Relaxed surfaces of In3Br4 (Pm-3m)

Miller indices refer to the conventional cell with roughly a = 6.2 Å. A slab's termination, or an adsorbate's site, needn't be the most stable one. Unless it was free, the lattice is the bulk crystal's, which may come from another functional.

A (211) slab (20 Br and 15 In atoms), relaxed in r2SCAN+rVV10 with the first 14 atoms held:
35
Lattice="8.7163 0 0 0 10.6753 0 0 0 28.179" pbc="T T F"
Br 2.179 1.779 12.202
Br 6.537 1.779 12.202
In 2.179 7.117 12.202
In 6.537 7.117 12.202
In 0 0 13.46
Br 0 5.338 13.46
Br 4.358 5.338 13.46
In 2.179 3.558 14.719
In 6.537 3.558 14.719
Br 2.179 8.896 14.719
Br 6.537 8.896 14.719
Br 0 1.779 15.977
Br 4.358 1.779 15.977
In 4.358 7.117 15.977
Br 6.246 8.485 6.789
In 8.537 6.153 8.046
Br 6.968 1.589 8.289
In 6.498 9.828 8.872
In 1.84 2.164 9.372
Br 1.837 5.034 9.902
Br 6.351 5.302 9.855
Br 8.616 8.941 10.047
In 4.879 2.797 10.225
Br 4.504 9.626 10.384
In 6.402 0.014 16.965
Br 6.411 5.43 17.389
In 2.132 10.652 17.364
Br 2.351 5.812 17.681
Br 8.324 8.949 17.855
Br 4.712 9.015 18.316
In 8.694 3.944 18.654
Br 6.579 1.554 19.057
In 1.526 7.772 19.83
In 5.251 6.232 19.91
Br 8.091 6.043 20.782

A (211) slab (20 Br and 15 In atoms), relaxed in r2SCAN+rVV10 with the first 11 atoms held:
35
Lattice="8.7163 0 0 0 10.6753 0 0 0 26.9209" pbc="T T F"
In 2.179 3.558 12.202
In 6.537 3.558 12.202
Br 2.179 8.896 12.202
Br 6.537 8.896 12.202
Br 0 1.779 13.46
Br 4.358 1.779 13.46
In 4.358 7.117 13.46
In 2.179 0 14.719
In 6.537 0 14.719
Br 2.179 5.338 14.719
Br 6.537 5.338 14.719
In 6.163 10.471 7.418
Br 2.091 6.002 7.647
In 3.844 3.62 8.218
Br 0.246 9.086 8.489
Br 3.992 9.165 8.979
Br 6.425 1.584 9.557
Br 1.844 2.12 9.562
In 6.6 7.204 9.568
In 2.096 7.473 9.821
Br 4.108 5.599 10.715
In 8.663 0.088 10.909
Br 0.264 5.935 11.01
Br 0.264 8.298 15.911
In 8.663 3.47 16.012
Br 4.108 8.635 16.206
In 2.096 6.761 17.1
Br 1.844 1.438 17.359
Br 6.425 1.974 17.364
In 6.6 7.029 17.353
Br 3.992 5.069 17.942
Br 0.246 5.147 18.432
In 3.844 10.614 18.703
Br 2.091 8.231 19.274
In 6.163 3.763 19.503

A (310) slab (48 Br and 36 In atoms), relaxed in r2SCAN+rVV10 with the first 34 atoms held:
84
Lattice="12.3268 0 0 0 19.4903 0 0 0 26.0342" pbc="T T F"
In 0 5.847 11.068
Br 3.082 5.847 11.068
In 6.163 5.847 11.068
Br 9.245 5.847 11.068
Br 3.082 15.592 11.068
Br 9.245 15.592 11.068
Br 0 2.924 12.043
In 3.082 2.924 12.043
Br 6.163 2.924 12.043
In 9.245 2.924 12.043
Br 0 12.669 12.043
In 3.082 12.669 12.043
Br 6.163 12.669 12.043
In 9.245 12.669 12.043
In 0 0 13.017
Br 3.082 0 13.017
In 6.163 0 13.017
Br 9.245 0 13.017
Br 3.082 9.745 13.017
Br 9.245 9.745 13.017
Br 0 6.822 13.992
In 3.082 6.822 13.992
Br 6.163 6.822 13.992
In 9.245 6.822 13.992
Br 0 16.567 13.992
In 3.082 16.567 13.992
Br 6.163 16.567 13.992
In 9.245 16.567 13.992
Br 3.082 3.898 14.966
Br 9.245 3.898 14.966
In 0 13.643 14.966
Br 3.082 13.643 14.966
In 6.163 13.643 14.966
Br 9.245 13.643 14.966
Br 5.899 10.036 6.825
Br 2.879 7.285 7.516
Br 2.879 17.027 7.476
Br 10.475 17.448 7.468
Br 9.332 13.627 7.704
In 12.251 1.164 7.987
In 9.515 4.869 7.976
In 3.365 4.32 8.19
In 7.455 15.8 8.191
Br 0.297 4.258 8.348
Br 6.368 5.412 8.381
Br 5.489 13.636 8.409
In 2.539 14.132 8.394
In 4.313 9.103 8.517
Br 9.417 2.117 8.998
In 11.545 15.232 9.018
Br 2.934 1.142 9.201
In 7.572 11.705 9.207
Br 2.518 10.731 9.291
In 8.86 18.525 9.656
In 3.019 18.063 9.839
Br 5.596 18.207 10.205
Br 0.382 18.212 10.302
Br 5.856 8.715 10.55
In 0.341 9.477 11.909
In 6.504 10.013 14.126
Br 12.019 10.776 15.485
Br 6.545 1.279 15.732
Br 11.759 1.283 15.83
In 9.182 1.427 16.195
In 2.696 0.965 16.379
Br 8.681 8.759 16.744
In 1.408 7.785 16.827
Br 9.098 18.348 16.833
In 5.381 4.259 17.016
Br 3.253 17.373 17.036
In 10.477 10.388 17.518
In 8.703 5.358 17.64
Br 11.652 5.854 17.625
Br 0.205 14.079 17.654
Br 6.46 15.232 17.686
In 1.292 3.69 17.843
In 9.528 15.17 17.844
In 6.087 18.326 18.047
In 3.352 14.621 18.058
Br 3.169 5.863 18.331
Br 9.042 12.206 18.518
Br 4.311 2.043 18.566
Br 9.042 2.463 18.558
Br 12.062 9.454 19.21

A (111) slab (16 Br and 12 In atoms), relaxed in r2SCAN+rVV10 with the first 10 atoms held:
28
Lattice="8.7163 0 0 4.3582 7.5486 0 0 0 28.5737" pbc="T T F"
In 8.716 2.516 12.508
In 6.537 6.29 12.508
In 10.895 6.29 12.508
Br 2.179 1.258 14.287
Br 6.537 1.258 14.287
Br 4.358 5.032 14.287
Br 8.716 5.032 14.287
In 4.358 0 16.066
In 2.179 3.774 16.066
In 6.537 3.774 16.066
Br 9.589 2.66 7.354
Br 7.098 6.974 7.354
In 6.838 1.729 8.257
In 4.917 5.057 8.257
In 2.308 1.332 9.095
Br 0.121 0.07 10.114
Br 6.812 3.933 10.178
Br 4.349 0.403 10.505
Br 2.523 3.565 10.505
Br 4.352 2.512 17.842
Br 8.776 2.343 18.483
Br 6.417 6.428 18.483
Br 10.986 6.343 18.718
In 7.028 1.16 20.144
In 2.513 1.451 20.06
In 4.518 5.506 20.144
Br 5.598 3.232 21.06
Br 0.126 0.073 21.969

A (210) slab (16 Br and 12 In atoms), relaxed in r2SCAN+rVV10 with the first 10 atoms held:
28
Lattice="6.1634 0 0 0 13.7817 0 0 0 25.3654" pbc="T T F"
Br 3.082 2.756 11.305
Br 0 9.647 11.305
In 3.082 9.647 11.305
Br 0 0 12.683
In 3.082 0 12.683
In 0 6.891 12.683
Br 3.082 6.891 12.683
Br 0 4.135 14.061
In 3.082 4.135 14.061
Br 3.082 11.025 14.061
In 3.082 10.725 6.943
Br 0 11.087 7.709
Br 3.082 8.381 8.544
In 3.082 1.772 8.593
Br 0 0.929 9.063
In 3.082 5.506 9.477
Br 3.082 12.547 9.666
In 0 12.245 10.109
Br 0 5.609 10.226
In 0 1.351 15.365
Br 3.082 0.969 15.742
In 3.082 9.188 15.783
Br 0 9.287 15.9
Br 3.082 6.801 16.431
Br 0 12.955 17.824
Br 3.082 10.5 18.042
In 3.082 13.685 18.44
In 0 10.159 18.72

A (100) slab (48 Br and 36 In atoms), relaxed in r2SCAN+rVV10 with the first 28 atoms held:
84
Lattice="12.3268 0 0 0 12.3268 0 0 0 29.7485" pbc="T T F"
Br 3.082 0 13.333
Br 9.245 0 13.333
Br 0 3.082 13.333
In 3.082 3.082 13.333
Br 6.163 3.082 13.333
In 9.245 3.082 13.333
Br 3.082 6.163 13.333
Br 9.245 6.163 13.333
Br 0 9.245 13.333
In 3.082 9.245 13.333
Br 6.163 9.245 13.333
In 9.245 9.245 13.333
Br 0 0 16.415
In 3.082 0 16.415
Br 6.163 0 16.415
In 9.245 0 16.415
In 0 3.082 16.415
Br 3.082 3.082 16.415
In 6.163 3.082 16.415
Br 9.245 3.082 16.415
Br 0 6.163 16.415
In 3.082 6.163 16.415
Br 6.163 6.163 16.415
In 9.245 6.163 16.415
In 0 9.245 16.415
Br 3.082 9.245 16.415
In 6.163 9.245 16.415
Br 9.245 9.245 16.415
In 4.267 7.619 6.069
In 3.638 2.268 6.798
In 11.825 5.56 6.881
In 9.526 1.817 7.112
Br 8.902 4.607 7.302
Br 6.494 1.526 7.484
Br 4.811 5.154 7.492
Br 10.327 8.131 7.502
In 8.739 10.632 7.5
Br 1.82 7.726 7.609
Br 6.029 9.413 7.92
Br 0.359 2.547 8.013
Br 2.974 11.912 8.008
In 6.707 3.678 9.439
In 12.253 8.761 9.808
In 3.087 5.986 10.076
Br 9.608 2.123 10.223
Br 3.337 2.646 10.195
Br 12.123 5.425 10.215
In 9.034 6.216 10.161
Br 8.784 9.822 10.386
Br 3.272 9.439 10.453
In 12.167 2.683 10.601
In 6.103 9.479 10.617
In 3.13 12.312 10.574
Br 6.025 6.86 10.682
Br 0.421 0.009 10.835
Br 5.837 12.125 10.796
Br 0.008 3.081 19.293
In 3.024 9.199 19.539
Br 6.134 9.255 19.463
Br 3.085 12.299 19.485
In 9.134 3.085 19.604
In 3.184 3.156 19.588
Br 9.251 6.186 19.636
In 9.326 9.264 19.584
Br 9.249 0.004 19.714
Br 3.079 6.203 19.751
Br 0.036 9.263 19.792
Br 6.154 3.083 19.864
In 12.304 3.108 22.26
In 3.089 0.034 22.435
In 6.193 9.251 22.396
In 9.245 6.167 22.533
Br 0 0.042 22.639
In 9.252 0.017 22.587
Br 3.13 9.286 22.592
Br 3.026 3.105 22.707
In 3.08 6.183 22.702
Br 6.177 6.188 22.694
Br 12.309 6.164 22.664
In 0.024 9.261 22.73
Br 9.27 9.255 22.714
Br 6.181 12.321 22.679
In 6.145 3.097 22.802
Br 9.238 3.088 22.766

A (100) slab (48 Br and 36 In atoms), relaxed in r2SCAN+rVV10 with the first 40 atoms held:
84
Lattice="12.3268 0 0 0 12.3268 0 0 0 32.8301" pbc="T T F"
Br 3.082 0 13.333
Br 9.245 0 13.333
Br 0 3.082 13.333
In 3.082 3.082 13.333
Br 6.163 3.082 13.333
In 9.245 3.082 13.333
Br 3.082 6.163 13.333
Br 9.245 6.163 13.333
Br 0 9.245 13.333
In 3.082 9.245 13.333
Br 6.163 9.245 13.333
In 9.245 9.245 13.333
Br 0 0 16.415
In 3.082 0 16.415
Br 6.163 0 16.415
In 9.245 0 16.415
In 0 3.082 16.415
Br 3.082 3.082 16.415
In 6.163 3.082 16.415
Br 9.245 3.082 16.415
Br 0 6.163 16.415
In 3.082 6.163 16.415
Br 6.163 6.163 16.415
In 9.245 6.163 16.415
In 0 9.245 16.415
Br 3.082 9.245 16.415
In 6.163 9.245 16.415
Br 9.245 9.245 16.415
Br 3.082 0 19.497
Br 9.245 0 19.497
Br 0 3.082 19.497
In 3.082 3.082 19.497
Br 6.163 3.082 19.497
In 9.245 3.082 19.497
Br 3.082 6.163 19.497
Br 9.245 6.163 19.497
Br 0 9.245 19.497
In 3.082 9.245 19.497
Br 6.163 9.245 19.497
In 9.245 9.245 19.497
In 10.648 9.101 7.021
In 9.236 3.317 7.137
Br 9.471 6.395 7.47
Br 9.601 0.139 7.861
Br 12.046 3.241 7.914
Br 0.899 8.435 8.161
Br 4.398 9.187 9.736
Br 5.849 5.422 9.946
Br 2.56 3.144 10.234
In 2.946 6.408 10.244
Br 10.372 9.708 10.219
Br 9.166 2.851 10.317
In 8.836 6.234 10.308
In 3.552 12.098 10.404
In 5.777 2.618 10.466
In 12.244 3.304 10.527
In 1.12 9.9 10.55
Br 6.961 11.707 10.463
In 9.522 12.275 10.454
In 6.956 8.697 10.643
Br 12.139 0.59 10.749
Br 11.973 5.836 10.773
Br 5.811 6.491 22.057
Br 5.977 11.737 22.079
In 0.792 3.625 22.189
In 7.285 2.428 22.28
In 6.08 9.023 22.304
In 3.36 0.053 22.376
In 9.715 0.227 22.428
Br 0.798 0.614 22.365
In 11.944 9.701 22.368
In 2.677 6.085 22.525
Br 3.009 9.47 22.514
Br 4.21 2.62 22.612
In 9.111 5.914 22.584
Br 8.725 9.178 22.595
Br 12.014 6.896 22.881
Br 10.563 3.134 23.101
Br 7.064 3.893 24.671
Br 5.888 9.088 24.917
Br 3.441 12.187 24.968
Br 3.312 5.934 25.365
In 3.077 9.008 25.694
In 4.488 3.226 25.811

A (110) slab (48 Br and 36 In atoms), relaxed in r2SCAN+rVV10 with the first 42 atoms held:
84
Lattice="6.1634 0 0 0 26.149 0 0 0 29.5936" pbc="T T F"
Br 0 2.179 11.528
In 3.082 2.179 11.528
Br 0 6.537 11.528
In 3.082 6.537 11.528
Br 0 10.895 11.528
In 3.082 10.895 11.528
Br 0 15.254 11.528
In 3.082 15.254 11.528
Br 0 19.612 11.528
In 3.082 19.612 11.528
Br 0 23.97 11.528
In 3.082 23.97 11.528
Br 3.082 0 13.707
In 0 4.358 13.707
Br 3.082 4.358 13.707
Br 3.082 8.716 13.707
In 0 13.075 13.707
Br 3.082 13.075 13.707
Br 3.082 17.433 13.707
In 0 21.791 13.707
Br 3.082 21.791 13.707
Br 0 2.179 15.886
In 3.082 2.179 15.886
Br 0 6.537 15.886
In 3.082 6.537 15.886
Br 0 10.895 15.886
In 3.082 10.895 15.886
Br 0 15.254 15.886
In 3.082 15.254 15.886
Br 0 19.612 15.886
In 3.082 19.612 15.886
Br 0 23.97 15.886
In 3.082 23.97 15.886
In 0 0 18.065
Br 3.082 0 18.065
Br 3.082 4.358 18.065
In 0 8.716 18.065
Br 3.082 8.716 18.065
Br 3.082 13.075 18.065
In 0 17.433 18.065
Br 3.082 17.433 18.065
Br 3.082 21.791 18.065
In 3.867 2.384 7.001
In 3.741 6.338 6.999
In 3.866 11.098 6.994
In 3.736 15.05 6.998
In 3.864 19.809 6.989
In 3.775 23.778 6.993
Br 0.734 10.628 7.85
Br 0.744 1.912 7.861
Br 0.733 6.798 7.851
Br 0.739 15.517 7.862
Br 0.743 19.337 7.861
Br 0.747 24.237 7.862
Br 3.768 0.004 8.998
Br 3.759 8.719 8.995
Br 3.762 17.434 8.989
Br 3.775 4.359 9.106
Br 3.774 13.071 9.102
Br 3.791 21.79 9.082
In 0.246 -0.002 9.712
In 0.245 8.715 9.705
In 0.237 17.431 9.713
Br 0.123 2.647 19.806
Br 5.643 6.428 19.879
In 3.115 19.752 20.157
In 3.86 3.145 20.286
In 4.545 10.61 20.262
In 3.116 24 20.297
In 2.83 14.294 20.376
Br 0.057 19.724 20.403
Br 0.035 23.985 20.473
Br 0.314 14.052 20.687
In 2.834 7.155 20.825
Br 1.438 10.209 20.944
Br 2.975 1.073 21.431
Br 3.59 16.464 21.37
Br 3.129 21.683 22.323
Br 3.749 4.603 22.435
Br 3.63 12.812 22.4
In 0.044 21.848 22.59
In 0.177 6.584 22.688
Br 4.481 8.843 22.762
In 0.727 11.898 23.118
